Relaxed crystal structures

SrBiO3 (P21/c), relaxed in PBE:
{"group": "P2_1/c", "cell": {"a": 6.005, "b": 6.189, "c": 10.472, "beta": 124.91}, "sites": [["Sr", "4e", 0.2363, 0.0501, 0.7509], ["Bi", "2a", 0, 0, 0], ["Bi", "2d", 0.5, 0, 0.5], ["O", "4e", 0.1284, 0.2146, 0.4389], ["O", "4e", 0.2334, 0.6942, 0.4455], ["O", "4e", 0.3462, 0.0449, 0.2383]]}

SrTcO3 (Pnma), relaxed in PBE:
{"group": "Pnma", "cell": {"a": 5.61, "b": 7.94, "c": 5.633}, "sites": [["Sr", "4c", 0.0161, 0.25, 0.9974], ["Tc", "4b", 0, 0, 0.5], ["O", "4c", 0.4961, 0.25, 0.0501], ["O", "8d", 0.2724, 0.0259, 0.7277]]}
